Relaxed crystal structures

Sc3MoN4 (C2/m), relaxed in r2SCAN:
{"group": "C2/m", "cell": {"a": 10.445, "b": 3.129, "c": 5.444, "beta": 100.05}, "sites": [["Mo", "2a", 0, 0, 0], ["Sc", "2d", 0, 0.5, 0.5], ["Sc", "4i", 0.2492, 0, 0.752], ["N", "4i", 0.1241, 0, 0.372], ["N", "4i", 0.3754, 0, 0.1233]]}
